Relaxed structures from a DFT study of In on Al's site at the intrinsic stacking fault on (111) in AlAs (F-43m)

They can include metastable forms and reference structures, such as a clean host or a free molecule. Learned potentials proposed many of the starting structures, and made any amorphous part.

A guest at one site (Al95As96In), relaxed in r2SCAN:
192
Lattice="12.0466 -6.9551 0 0 13.9102 0 0 0 26.2534" pbc="T T T"
As 6.022 -3.477 2.442
As 10.04 -3.479 2.446
As 0 0 2.445
As 4.015 0 2.445
As 8.03 0.001 2.442
As 2.008 3.477 2.445
As 6.022 3.477 2.446
As 10.04 3.478 2.442
As 0 6.954 2.442
As 4.016 6.954 2.442
As 8.032 6.956 2.442
As 2.008 10.434 2.446
Al 8.03 -4.636 3.259
Al 2.008 -1.157 3.265
Al 6.024 -1.159 3.261
Al 10.038 -1.159 3.259
Al 0.002 2.317 3.265
Al 4.014 2.317 3.265
Al 8.032 2.319 3.259
Al 2.008 5.796 3.261
Al 6.025 5.796 3.259
Al 10.039 5.796 3.261
Al 0 9.272 3.259
Al 4.015 9.272 3.259
As 8.028 -4.634 5.716
As 2.008 -1.157 5.724
As 6.023 -1.159 5.72
As 10.035 -1.158 5.716
As 0.001 2.317 5.724
As 4.014 2.317 5.724
As 8.034 2.321 5.716
As 2.008 5.795 5.72
As 6.027 5.797 5.716
As 10.039 5.796 5.719
As 0.001 9.269 5.716
As 4.015 9.269 5.716
Al 10.034 -5.793 6.532
Al 8.03 -2.318 6.539
Al 12.042 -2.316 6.532
Al 6.028 1.162 6.532
Al 10.039 1.159 6.536
Al 4.02 4.639 6.532
Al 8.032 4.637 6.538
Al 2.008 8.113 6.539
Al 6.023 8.114 6.536
Al 0 11.586 6.532
Al 4.015 11.586 6.532
Al 2.008 1.159 6.552
As 10.029 -5.792 8.987
As 8.031 -2.318 8.998
As 12.038 -2.312 8.987
As 2.008 1.159 9.016
As 6.033 1.164 8.987
As 10.039 1.159 8.993
As 4.024 4.643 8.987
As 8.031 4.637 8.998
As 2.008 8.114 8.998
As 6.023 8.114 8.993
As -0.001 11.581 8.987
As 4.016 11.581 8.987
Al 10.039 -3.477 9.823
Al 4.033 -0.01 9.798
Al 8.035 0 9.822
Al 12.045 0.003 9.822
Al 2.008 3.498 9.798
Al 6.024 3.478 9.823
Al 10.037 3.474 9.822
Al 12.029 6.945 9.798
Al 4.017 6.958 9.822
Al 8.028 6.955 9.822
Al 2.008 10.432 9.823
Al 6.025 10.43 9.822
As 4.132 -0.068 12.247
As 2.008 3.612 12.247
As 11.93 6.888 12.247
As 10.044 -3.481 12.292
As 8.052 -0.007 12.289
As 12.042 0.022 12.289
As 6.018 3.474 12.292
As 10.022 3.463 12.289
As 8.01 6.948 12.289
As 4.02 6.977 12.289
As 2.008 10.439 12.292
As 6.04 10.418 12.289
Al 8.037 -2.322 13.118
Al 12.032 -2.287 13.119
In 2.008 1.159 13.128
Al 6.057 1.155 13.119
Al 10.039 1.159 13.122
Al 8.025 4.633 13.117
Al 12.026 4.609 13.119
Al 4.029 4.668 13.119
Al 2.008 8.121 13.118
Al 6.023 8.114 13.122
Al 10.005 8.11 13.119
Al 4.035 11.564 13.119
As 10.038 -5.797 15.587
As 4.016 -2.319 15.587
As 8.032 -2.319 15.585
As 6.024 1.159 15.587
As 10.039 1.159 15.589
As 0 4.638 15.587
As 4.016 4.638 15.587
As 8.031 4.636 15.585
As 2.008 8.115 15.585
As 6.023 8.114 15.589
As -0.001 11.591 15.587
As 2.008 1.159 15.736
Al 6.024 -3.478 16.407
Al 10.039 -3.478 16.406
Al 4.035 -0.011 16.438
Al 8.032 -0.001 16.407
Al 2.008 3.5 16.438
Al 6.024 3.478 16.406
Al 10.038 3.477 16.407
Al 12.028 6.944 16.438
Al 0 6.956 16.407
Al 4.015 6.956 16.407
Al 8.031 6.954 16.407
Al 2.008 10.432 16.406
As 6.026 -3.478 18.866
As 10.04 -3.478 18.865
As 4.027 -0.007 18.891
As 8.033 -0.002 18.866
As 2.008 3.491 18.891
As 6.023 3.477 18.865
As 10.037 3.477 18.866
As 12.035 6.948 18.89
As 0.001 6.957 18.866
As 4.015 6.957 18.866
As 8.03 6.953 18.866
As 2.008 10.433 18.865
Al 8.032 -4.639 19.684
Al 12.045 -4.636 19.69
Al 6.033 -1.165 19.699
Al 10.041 -1.159 19.684
Al 4.018 2.319 19.69
Al 8.03 2.317 19.684
Al 2.008 5.807 19.699
Al 6.022 5.796 19.684
Al 10.03 5.79 19.698
Al -0.001 9.275 19.684
Al 4.017 9.275 19.684
Al 2.008 12.749 19.69
As 8.032 -4.638 22.143
As 2.008 -1.16 22.148
As 10.04 -1.16 22.143
As -0.001 2.319 22.148
As 4.017 2.319 22.148
As 8.03 2.318 22.143
As 6.022 5.796 22.143
As 0 9.275 22.143
As 4.016 9.275 22.143
As 6.028 -1.162 22.154
As 2.008 5.801 22.154
As 10.034 5.793 22.154
Al 10.038 -5.796 22.964
Al 4.017 -2.319 22.965
Al 8.036 -2.321 22.966
Al 2.008 1.159 22.964
Al 6.024 1.159 22.965
Al 10.039 1.159 22.961
Al 0 4.638 22.965
Al 4.016 4.638 22.965
Al 8.027 4.634 22.966
Al 2.008 8.119 22.966
Al 6.024 8.114 22.961
Al -0.001 11.592 22.964
As 10.039 -5.796 25.422
As 4.016 -2.318 25.422
As 8.034 -2.32 25.424
As 2.008 1.159 25.422
As 6.023 1.159 25.422
As 10.039 1.159 25.419
As 0 4.637 25.422
As 4.016 4.637 25.422
As 8.029 4.635 25.424
As 2.008 8.117 25.424
As 6.023 8.114 25.419
As 0 11.592 25.422
Al 6.024 -3.478 26.238
Al 10.041 -3.479 26.242
Al 0 0 26.24
Al 4.016 0 26.24
Al 8.032 0 26.238
Al 2.008 3.477 26.24
Al 6.022 3.477 26.242
Al 10.039 3.477 26.238
Al 0 6.955 26.238
Al 4.016 6.956 26.238
Al 8.031 6.955 26.238
Al 2.008 10.435 26.242

A guest at one site (Al95As96In), relaxed in r2SCAN:
192
Lattice="12.0466 -6.9551 0 0 13.9102 0 0 0 26.2534" pbc="T T T"
As 6.016 -3.474 2.436
As 10.039 -3.479 2.441
As 0 0 2.444
As 4.015 0.001 2.441
As 8.031 0 2.445
As 2.009 3.476 2.441
As 6.031 3.482 2.436
As 10.04 3.478 2.441
As 0 6.947 2.436
As 4.016 6.955 2.445
As 8.032 6.956 2.441
As 2.007 10.433 2.441
Al 8.023 -4.632 3.248
Al 4.024 2.323 3.248
Al 0 9.264 3.247
Al 2.008 -1.159 3.262
Al 6.022 -1.158 3.261
Al 10.039 -1.162 3.261
Al 0 2.319 3.262
Al 8.034 2.319 3.261
Al 2.009 5.793 3.261
Al 6.026 5.797 3.261
Al 10.039 5.796 3.262
Al 4.014 9.274 3.261
As 8.015 -4.628 5.701
As 2.008 -1.159 5.722
As 6.02 -1.157 5.721
As 10.039 -1.164 5.721
As 0 2.317 5.722
As 4.032 2.327 5.701
As 8.036 2.32 5.721
As 2.009 5.791 5.721
As 6.027 5.798 5.721
As 10.04 5.796 5.722
As 0 9.255 5.7
As 4.012 9.275 5.721
Al 10.02 -5.785 6.512
Al 4.015 -2.318 6.543
Al 8.027 -2.316 6.538
Al 2.027 1.17 6.512
Al 6.028 1.162 6.538
Al 10.039 1.154 6.538
Al 0.001 4.635 6.543
Al 4.02 4.639 6.538
Al 8.033 4.637 6.543
Al 2.008 8.109 6.538
Al 6.019 8.117 6.538
Al 0.001 11.57 6.511
As 9.922 -5.729 8.953
As 4.011 -2.316 9.003
As 8.014 -2.305 8.997
As 10.037 1.136 8.997
As 2.126 1.227 8.953
As 6.045 1.168 8.998
As 0.001 4.63 9.003
As 4.034 4.65 8.997
As 8.037 4.639 9.003
As 2.011 8.092 8.997
As 6.003 8.123 8.997
As 0 11.456 8.952
Al 6.018 -3.474 9.829
Al 10.019 -3.45 9.828
In 0.001 0 9.825
Al 4.051 0.004 9.828
Al 8.032 0 9.828
Al 10.026 3.445 9.828
Al 2.029 3.505 9.828
Al 6.03 3.481 9.829
Al 0.001 6.948 9.829
Al 4.016 6.955 9.828
Al 7.997 6.959 9.828
Al 2.022 10.401 9.828
As 6.024 -3.478 12.297
As 10.039 -3.478 12.296
As 4.016 0 12.296
As 8.032 0 12.295
As 2.008 3.477 12.296
As 6.024 3.477 12.296
As 10.039 3.477 12.296
As 0 6.955 12.296
As 4.016 6.955 12.295
As 8.031 6.955 12.296
As 2.008 10.432 12.295
As 0.001 0 12.434
Al 4.016 -2.319 13.123
Al 8.032 -2.318 13.122
Al 6.024 1.158 13.122
Al 10.038 1.159 13.122
Al 0 4.637 13.123
Al 4.016 4.637 13.122
Al 8.031 4.636 13.123
Al 2.009 8.114 13.122
Al 6.023 8.113 13.122
Al 10.022 -5.786 13.151
Al 2.025 1.169 13.151
Al 0 11.572 13.151
As 10.029 -5.79 15.612
As 4.014 -2.318 15.59
As 8.03 -2.318 15.589
As 2.018 1.165 15.612
As 6.025 1.16 15.589
As 10.039 1.157 15.588
As 0 4.635 15.59
As 4.017 4.638 15.589
As 8.033 4.637 15.59
As 2.008 8.113 15.588
As 6.022 8.115 15.589
As 0 11.58 15.612
Al 6.023 -3.477 16.407
Al 10.037 -3.471 16.416
Al 0 0 16.406
Al 4.023 -0.001 16.416
Al 8.032 0 16.407
Al 2.011 3.484 16.416
Al 6.025 3.478 16.407
Al 10.035 3.472 16.416
Al 0.001 6.954 16.407
Al 4.016 6.955 16.407
Al 8.025 6.954 16.416
Al 2.012 10.427 16.416
As 6.024 -3.478 18.866
As 10.039 -3.474 18.872
As 0 0 18.865
As 4.019 -0.001 18.872
As 8.031 0 18.865
As 2.008 3.481 18.872
As 6.023 3.477 18.866
As 10.036 3.476 18.872
As 0 6.956 18.866
As 4.016 6.955 18.865
As 8.029 6.954 18.872
As 2.011 10.431 18.872
Al 8.031 -4.637 19.686
Al 2.008 -1.159 19.685
Al 6.026 -1.161 19.687
Al 10.039 -1.156 19.687
Al 0 2.318 19.685
Al 4.016 2.319 19.686
Al 8.029 2.317 19.687
Al 2.008 5.799 19.687
Al 6.021 5.795 19.687
Al 10.039 5.796 19.685
Al 0 9.273 19.686
Al 4.018 9.272 19.687
As 8.031 -4.637 22.144
As 2.007 -1.159 22.142
As 6.025 -1.16 22.144
As 10.039 -1.158 22.144
As 0 2.318 22.143
As 4.016 2.318 22.144
As 8.03 2.318 22.144
As 2.008 5.797 22.144
As 6.022 5.795 22.144
As 10.04 5.796 22.143
As 0 9.273 22.144
As 4.017 9.273 22.144
Al 10.039 -5.796 22.961
Al 4.015 -2.318 22.959
Al 8.032 -2.318 22.962
Al 2.008 1.159 22.961
Al 6.023 1.159 22.962
Al 10.039 1.16 22.962
Al 0 4.636 22.959
Al 4.015 4.637 22.962
Al 8.032 4.637 22.959
Al 2.008 8.115 22.962
Al 6.024 8.114 22.962
Al 0 11.592 22.961
As 10.039 -5.796 25.419
As 4.014 -2.317 25.416
As 8.031 -2.318 25.42
As 2.008 1.159 25.419
As 6.024 1.159 25.42
As 10.039 1.159 25.42
As 0 4.635 25.416
As 4.016 4.637 25.42
As 8.033 4.638 25.416
As 2.008 8.114 25.42
As 6.023 8.114 25.42
As 0 11.592 25.419
Al 6.021 -3.476 26.233
Al 10.04 -3.478 26.236
Al 0 0 26.238
Al 4.015 0 26.236
Al 8.031 0 26.239
Al 2.008 3.477 26.236
Al 6.026 3.479 26.233
Al 10.039 3.478 26.236
Al 0 6.952 26.233
Al 4.016 6.955 26.239
Al 8.032 6.955 26.236
Al 2.008 10.433 26.236

A guest at one site (Al95As96In), relaxed in r2SCAN:
192
Lattice="12.0466 -6.9551 0 0 13.9102 0 0 0 26.2534" pbc="T T T"
As 6.026 -3.479 2.449
As 10.039 -3.478 2.448
As 0 0 2.447
As 4.016 0 2.448
As 8.031 0 2.443
As 2.008 3.477 2.448
As 6.021 3.476 2.449
As 10.039 3.478 2.448
As 0 6.958 2.449
As 4.016 6.955 2.443
As 8.032 6.955 2.448
As 2.008 10.433 2.448
Al 8.033 -4.638 3.268
Al 2.008 -1.159 3.266
Al 6.025 -1.159 3.263
Al 10.039 -1.158 3.263
Al 0 2.318 3.266
Al 4.014 2.317 3.268
Al 8.031 2.318 3.263
Al 2.009 5.797 3.263
Al 6.023 5.796 3.263
Al 10.04 5.796 3.266
Al 0.001 9.275 3.268
Al 4.017 9.273 3.263
As 8.033 -4.638 5.725
As 2.008 -1.159 5.724
As 6.024 -1.159 5.72
As 10.039 -1.159 5.72
As 0 2.318 5.724
As 4.014 2.317 5.725
As 8.032 2.318 5.72
As 2.009 5.796 5.72
As 6.023 5.796 5.72
As 10.04 5.796 5.724
As 0 9.275 5.725
As 4.016 9.273 5.72
Al 10.041 -5.797 6.545
Al 4.017 -2.319 6.536
Al 8.031 -2.318 6.538
Al 2.007 1.158 6.545
Al 6.025 1.16 6.538
Al 10.039 1.158 6.538
Al 0.001 4.638 6.536
Al 4.017 4.637 6.538
Al 8.03 4.636 6.536
Al 2.008 8.113 6.538
Al 6.023 8.115 6.538
Al 0.001 11.593 6.545
As 10.04 -5.797 9.003
As 4.018 -2.32 8.992
As 8.029 -2.317 8.995
As 2.007 1.158 9.003
As 6.026 1.16 8.995
As 10.039 1.156 8.995
As 0 4.639 8.992
As 4.018 4.638 8.995
As 8.029 4.635 8.992
As 2.008 8.112 8.995
As 6.022 8.115 8.995
As 0 11.593 9.003
Al 6.024 -3.478 9.823
Al 10.039 -3.473 9.816
Al 0.001 0 9.836
Al 4.021 -0.002 9.816
Al 8.032 0 9.821
Al 2.009 3.482 9.816
Al 6.024 3.477 9.823
Al 10.035 3.474 9.816
Al 0 6.955 9.823
Al 4.016 6.955 9.821
Al 8.027 6.953 9.816
Al 2.012 10.43 9.816
As 6.025 -3.479 12.29
As 10.038 -3.467 12.278
As 0 0 12.309
As 4.026 -0.005 12.278
As 8.031 0 12.286
As 2.009 3.488 12.278
As 6.023 3.477 12.29
As 10.03 3.471 12.278
As 8.021 6.95 12.278
As 0 6.956 12.29
As 4.016 6.955 12.286
As 2.018 10.426 12.278
Al 10.021 -5.786 13.088
Al 4.017 -2.319 13.114
Al 8.03 -2.316 13.115
Al 2.026 1.169 13.089
Al 6.027 1.159 13.115
Al 10.037 1.156 13.115
Al 0 4.638 13.114
Al 4.017 4.639 13.115
Al 8.03 4.636 13.114
Al 2.01 8.111 13.115
Al 6.02 8.114 13.115
Al 0 11.57 13.089
As 9.923 -5.729 15.538
As 2.124 1.226 15.538
As 0 11.457 15.538
As 4.012 -2.316 15.582
As 8.016 -2.304 15.582
As 10.035 1.138 15.582
As 6.044 1.165 15.582
As 0 4.632 15.582
As 8.035 4.639 15.582
As 4.032 4.651 15.582
As 2.013 8.093 15.582
As 6.003 8.12 15.582
Al 6.019 -3.475 16.403
Al 10.022 -3.449 16.404
In 0.001 0 16.413
Al 4.049 0.001 16.404
Al 8.032 0 16.408
Al 10.023 3.448 16.404
Al 2.026 3.506 16.404
Al 6.028 3.48 16.403
Al 0 6.95 16.403
Al 4.016 6.955 16.408
Al 7.998 6.956 16.404
Al 2.024 10.403 16.404
As 6.023 -3.477 18.863
As 10.039 -3.477 18.865
As 4.016 -0.001 18.865
As 8.031 0 18.867
As 2.008 3.478 18.865
As 6.025 3.478 18.863
As 10.039 3.477 18.865
As 0 6.954 18.863
As 4.016 6.955 18.867
As 8.031 6.954 18.865
As 2.009 10.432 18.865
As 0 0 19.016
Al 8.031 -4.636 19.683
Al 2.027 -1.17 19.717
Al 6.024 -1.16 19.686
Al 10.04 -1.159 19.686
Al 0 2.34 19.717
Al 4.017 2.319 19.683
Al 8.031 2.318 19.686
Al 2.008 5.796 19.686
Al 6.023 5.795 19.686
Al 10.02 5.785 19.717
Al 0 9.272 19.683
Al 4.017 9.273 19.686
As 8.032 -4.637 22.143
As 6.025 -1.161 22.146
As 10.04 -1.157 22.146
As 4.015 2.318 22.143
As 8.029 2.318 22.146
As 2.007 5.798 22.146
As 6.022 5.794 22.146
As 0 9.274 22.143
As 4.018 9.273 22.146
As 2.02 -1.166 22.17
As 0 2.332 22.17
As 10.028 5.789 22.17
Al 10.037 -5.795 22.969
Al 4.025 -2.324 22.978
Al 8.033 -2.319 22.963
Al 2.01 1.16 22.969
Al 6.022 1.158 22.963
Al 10.039 1.161 22.963
Al 0 4.648 22.978
Al 4.014 4.636 22.963
Al 8.022 4.631 22.978
Al 2.009 8.116 22.963
Al 6.025 8.113 22.963
Al 0 11.589 22.969
As 10.038 -5.795 25.427
As 4.021 -2.321 25.433
As 8.033 -2.319 25.422
As 2.009 1.16 25.427
As 6.023 1.158 25.422
As 10.039 1.16 25.422
As 0 4.642 25.433
As 4.015 4.636 25.422
As 8.027 4.634 25.433
As 2.008 8.115 25.422
As 6.025 8.113 25.422
As 0 11.591 25.427
Al 6.028 -3.48 26.245
Al 10.039 -3.477 26.244
Al 0 0 26.242
Al 4.017 0 26.244
Al 8.031 0 26.239
Al 2.008 3.478 26.244
Al 6.019 3.475 26.245
Al 10.039 3.477 26.244
Al 0 6.96 26.245
Al 4.016 6.955 26.239
Al 8.031 6.955 26.244
Al 2.009 10.432 26.244

A guest at one site (Al95As96In), relaxed in r2SCAN:
192
Lattice="12.0466 -6.9551 0 0 13.9102 0 0 0 26.2534" pbc="T T T"
Al 4.034 -0.01 0.019
Al 2.008 3.498 0.019
Al 12.029 6.945 0.019
As 6.026 -3.478 2.449
As 10.04 -3.478 2.447
As 8.033 -0.001 2.449
As 6.023 3.477 2.447
As 10.037 3.477 2.449
As 0.001 6.957 2.449
As 4.015 6.957 2.449
As 8.03 6.954 2.449
As 2.008 10.433 2.447
As 4.027 -0.007 2.473
As 2.008 3.49 2.473
As 12.036 6.949 2.473
Al 8.033 -4.638 3.267
Al 12.045 -4.636 3.272
Al 6.033 -1.164 3.281
Al 10.041 -1.159 3.267
Al 4.018 2.319 3.273
Al 8.031 2.317 3.267
Al 2.008 5.806 3.281
Al 6.022 5.796 3.267
Al 10.03 5.791 3.281
Al 0 9.275 3.267
Al 4.017 9.275 3.267
Al 2.008 12.749 3.273
As 8.032 -4.637 5.726
As 2.008 -1.16 5.731
As 6.028 -1.162 5.736
As 10.04 -1.16 5.726
As -0.001 2.319 5.73
As 4.017 2.319 5.73
As 8.031 2.318 5.726
As 2.008 5.801 5.736
As 6.023 5.796 5.726
As 10.035 5.793 5.736
As 0 9.274 5.726
As 4.016 9.275 5.726
Al 10.039 -5.796 6.547
Al 4.017 -2.319 6.547
Al 8.036 -2.321 6.549
Al 2.008 1.159 6.546
Al 6.025 1.159 6.547
Al 10.039 1.159 6.543
Al 0 4.638 6.547
Al 4.016 4.638 6.547
Al 8.028 4.635 6.549
Al 2.008 8.119 6.549
Al 6.024 8.114 6.543
Al 0 11.591 6.547
As 10.039 -5.796 9.004
As 4.016 -2.318 9.004
As 8.033 -2.319 9.005
As 2.008 1.159 9.003
As 6.024 1.159 9.004
As 10.039 1.159 9
As 0 4.637 9.004
As 4.016 4.637 9.004
As 8.03 4.636 9.005
As 2.008 8.116 9.005
As 6.024 8.114 9
As 0 11.592 9.004
Al 6.024 -3.478 9.826
Al 10.04 -3.478 9.83
Al 0 0 9.827
Al 4.016 0 9.827
Al 8.032 0.001 9.826
Al 2.008 3.478 9.827
Al 6.023 3.477 9.83
Al 10.039 3.477 9.826
Al 0 6.956 9.826
Al 4.017 6.956 9.826
Al 8.031 6.956 9.826
Al 2.008 10.434 9.83
As 10.039 -3.477 12.294
As 0.001 0 12.293
As 4.015 0 12.293
As 8.032 0.002 12.291
As 12.045 0 12.291
As 2.008 3.477 12.293
As 6.024 3.478 12.294
As 10.04 3.477 12.291
As 4.017 6.955 12.291
As 8.031 6.957 12.291
As 2.008 10.432 12.294
As 6.022 10.432 12.291
Al 10.039 -5.796 13.116
Al 4.016 -2.318 13.116
Al 8.029 -2.317 13.112
Al 2.008 1.159 13.118
Al 6.023 1.159 13.116
Al 10.039 1.159 13.117
Al 0.001 4.637 13.116
Al 4.015 4.637 13.116
Al 8.034 4.638 13.112
Al 2.008 8.111 13.112
Al 6.023 8.114 13.117
Al 0 11.592 13.116
As 10.04 -5.795 15.581
As 4.015 -2.318 15.581
As 8.024 -2.314 15.576
As 2.008 1.159 15.584
As 6.023 1.16 15.581
As 10.039 1.159 15.584
As 0 4.636 15.581
As 4.017 4.636 15.581
As 8.039 4.641 15.576
As 2.008 8.106 15.576
As 6.024 8.114 15.584
As 0.001 11.592 15.581
Al 6.021 -3.477 16.4
Al 10.031 -3.473 16.387
Al 0 0 16.401
Al 4.016 0 16.401
Al 8.03 0.002 16.4
Al 2.008 3.478 16.401
Al 6.032 3.482 16.387
Al 10.042 3.478 16.4
Al 0 6.953 16.4
Al 4.017 6.953 16.4
Al 8.033 6.957 16.4
Al 2.008 10.423 16.387
As 10.023 -3.468 18.84
As 6.04 3.487 18.84
As 2.008 10.414 18.84
As 6.02 -3.476 18.859
As 0.001 0 18.86
As 4.015 0 18.86
As 8.028 0.003 18.859
As 2.008 3.477 18.86
As 10.043 3.479 18.859
As 0 6.951 18.859
As 4.017 6.951 18.859
As 8.035 6.958 18.859
Al 8.027 -4.634 19.677
Al 12.028 -4.626 19.65
Al 6.023 -1.159 19.68
Al 10.035 -1.157 19.677
Al 4.035 2.329 19.651
Al 8.036 2.321 19.677
Al 2.008 5.795 19.68
Al 6.028 5.798 19.677
Al 10.04 5.796 19.68
Al 0 9.268 19.677
Al 4.016 9.269 19.677
Al 2.008 12.729 19.651
As 11.931 -4.57 22.092
As 6.02 -1.157 22.141
As 10.023 -1.146 22.137
As 8.052 2.326 22.138
As 12.044 2.297 22.137
As 4.132 2.385 22.092
As 2.008 5.791 22.14
As 6.041 5.809 22.138
As 10.043 5.798 22.141
As 4.019 9.252 22.138
As 8.011 9.281 22.137
As 2.008 12.617 22.092
Al 8.026 -2.315 22.961
Al 12.029 -2.29 22.96
In 2.008 1.159 22.962
Al 6.058 1.161 22.961
Al 10.039 1.159 22.962
Al 8.037 4.64 22.962
Al 12.032 4.606 22.961
Al 4.035 4.665 22.961
Al 2.009 8.108 22.962
Al 6.024 8.114 22.962
Al 10.006 8.116 22.961
Al 4.031 11.562 22.961
As 10.039 -5.796 25.421
As 4.016 -2.319 25.422
As 8.031 -2.318 25.421
As 6.024 1.159 25.422
As 10.039 1.159 25.423
As 0.001 4.637 25.421
As 4.016 4.637 25.421
As 8.032 4.637 25.421
As 2.008 8.113 25.421
As 6.024 8.114 25.423
As 0 11.592 25.421
As 2.008 1.159 25.567
Al 6.024 -3.478 26.243
Al 10.039 -3.477 26.241
Al 8.032 0 26.243
Al 6.025 3.478 26.241
Al 10.039 3.477 26.243
Al 0 6.955 26.243
Al 4.016 6.955 26.243
Al 8.032 6.955 26.243
Al 2.008 10.432 26.241

A guest at one site (Al95As96In), relaxed in r2SCAN:
192
Lattice="12.0466 -6.9551 0 0 13.9102 0 0 0 26.2534" pbc="T T T"
As 6.023 -3.477 2.447
As 10.039 -3.477 2.447
As 4.016 0.001 2.447
As 8.031 0.001 2.448
As 2.008 3.478 2.447
As 6.024 3.479 2.447
As 10.039 3.478 2.447
As 0 6.955 2.447
As 4.015 6.956 2.448
As 8.031 6.956 2.447
As 2.008 10.433 2.447
As 0 0.001 2.592
Al 8.031 -4.636 3.266
Al 2.026 -1.169 3.298
Al 6.024 -1.158 3.268
Al 10.039 -1.158 3.268
Al 0 2.34 3.298
Al 4.016 2.319 3.267
Al 8.031 2.319 3.268
Al 2.008 5.797 3.268
Al 6.023 5.797 3.268
Al 10.021 5.786 3.298
Al 0 9.273 3.267
Al 4.016 9.274 3.268
As 8.031 -4.636 5.726
As 6.024 -1.16 5.728
As 10.039 -1.157 5.728
As 4.015 2.319 5.726
As 8.029 2.319 5.728
As 2.007 5.798 5.728
As 6.022 5.795 5.728
As 0 9.274 5.726
As 4.017 9.274 5.728
As 2.019 -1.165 5.752
As 0 2.332 5.751
As 10.028 5.79 5.751
Al 8.033 -2.318 6.545
Al 6.022 1.158 6.546
Al 10.038 1.161 6.545
Al 4.014 4.637 6.545
Al 2.009 8.116 6.546
Al 6.024 8.114 6.545
Al 10.037 -5.794 6.551
Al 4.025 -2.323 6.559
Al 2.01 1.161 6.551
Al 0 4.648 6.559
Al 8.022 4.632 6.559
Al 0 11.59 6.551
As 10.038 -5.795 9.008
As 4.02 -2.32 9.014
As 8.032 -2.318 9.004
As 2.009 1.16 9.008
As 6.023 1.159 9.004
As 10.039 1.16 9.004
As 0 4.643 9.014
As 4.015 4.637 9.004
As 8.027 4.635 9.014
As 2.008 8.116 9.004
As 6.024 8.114 9.004
As 0 11.591 9.008
Al 6.027 -3.479 9.833
Al 10.039 -3.476 9.831
Al 0 0.001 9.83
Al 4.017 0 9.831
Al 8.031 0.001 9.828
Al 2.008 3.479 9.831
Al 6.019 3.476 9.833
Al 10.038 3.477 9.831
Al 0 6.96 9.833
Al 4.016 6.956 9.828
Al 8.03 6.956 9.831
Al 2.009 10.433 9.831
As 6.025 -3.478 12.298
As 10.038 -3.477 12.296
As 0 0.001 12.295
As 4.016 0.001 12.296
As 8.031 0.001 12.294
As 2.008 3.478 12.296
As 6.022 3.477 12.298
As 10.039 3.478 12.296
As 0 6.958 12.298
As 4.015 6.956 12.294
As 8.031 6.956 12.296
As 2.007 10.433 12.296
Al 10.039 -5.795 13.119
Al 4.015 -2.318 13.117
Al 8.032 -2.317 13.12
Al 2.007 1.16 13.12
Al 6.023 1.159 13.121
Al 10.038 1.16 13.12
Al 0 4.637 13.117
Al 4.015 4.638 13.12
Al 8.031 4.637 13.117
Al 2.009 8.115 13.121
Al 6.023 8.114 13.12
Al 0 11.593 13.12
As 10.039 -5.795 15.585
As 4.014 -2.317 15.581
As 8.031 -2.317 15.586
As 2.008 1.16 15.585
As 6.024 1.16 15.586
As 10.038 1.16 15.586
As 0 4.635 15.581
As 4.016 4.638 15.586
As 8.033 4.638 15.581
As 2.008 8.115 15.586
As 6.023 8.115 15.586
As 0 11.593 15.585
Al 6.02 -3.475 16.398
Al 10.039 -3.477 16.401
Al 0 0.001 16.403
Al 4.015 0 16.401
Al 8.031 0.001 16.404
Al 2.007 3.478 16.401
Al 6.026 3.48 16.398
Al 10.039 3.479 16.401
Al 0 6.953 16.398
Al 4.016 6.956 16.404
Al 8.031 6.956 16.401
Al 2.008 10.434 16.401
As 6.016 -3.473 18.854
As 10.038 -3.478 18.858
As 0 0.001 18.861
As 4.015 0.002 18.859
As 8.031 0.001 18.863
As 2.008 3.477 18.859
As 6.03 3.482 18.854
As 10.04 3.478 18.859
As 0 6.948 18.854
As 4.015 6.956 18.863
As 8.032 6.957 18.859
As 2.007 10.433 18.859
Al 8.023 -4.631 19.665
Al 2.008 -1.159 19.679
Al 6.021 -1.157 19.679
Al 10.038 -1.161 19.679
Al 0 2.319 19.679
Al 4.024 2.324 19.665
Al 8.033 2.32 19.679
Al 2.008 5.794 19.679
Al 6.025 5.798 19.679
Al 10.039 5.797 19.679
Al 0 9.265 19.665
Al 4.013 9.275 19.679
As 8.015 -4.627 22.118
As 2.007 -1.158 22.139
As 6.02 -1.156 22.138
As 10.038 -1.163 22.138
As 0 2.318 22.139
As 4.031 2.328 22.118
As 8.035 2.32 22.138
As 2.009 5.793 22.138
As 6.026 5.799 22.138
As 10.039 5.797 22.139
As 0 9.256 22.118
As 4.011 9.276 22.138
Al 10.02 -5.784 22.929
Al 2.027 1.171 22.929
Al 0 11.571 22.929
Al 4.014 -2.317 22.959
Al 8.027 -2.315 22.956
Al 6.027 1.162 22.956
Al 10.039 1.155 22.956
Al 0 4.636 22.959
Al 4.02 4.64 22.956
Al 8.032 4.638 22.959
Al 2.008 8.11 22.956
Al 6.019 8.117 22.956
As 9.923 -5.728 25.37
As 4.011 -2.315 25.42
As 8.014 -2.304 25.416
As 10.036 1.138 25.416
As 2.124 1.227 25.371
As 6.043 1.168 25.416
As 0 4.633 25.419
As 8.035 4.64 25.42
As 4.033 4.651 25.416
As 2.011 8.094 25.416
As 6.003 8.123 25.416
As 0 11.458 25.371
Al 6.018 -3.474 26.24
Al 10.02 -3.449 26.239
In 0 0.001 26.24
Al 4.049 0.003 26.24
Al 8.031 0.001 26.241
Al 10.023 3.448 26.239
Al 2.026 3.507 26.239
Al 6.029 3.481 26.241
Al 0 6.95 26.24
Al 4.015 6.956 26.241
Al 7.997 6.958 26.239
Al 2.023 10.403 26.24
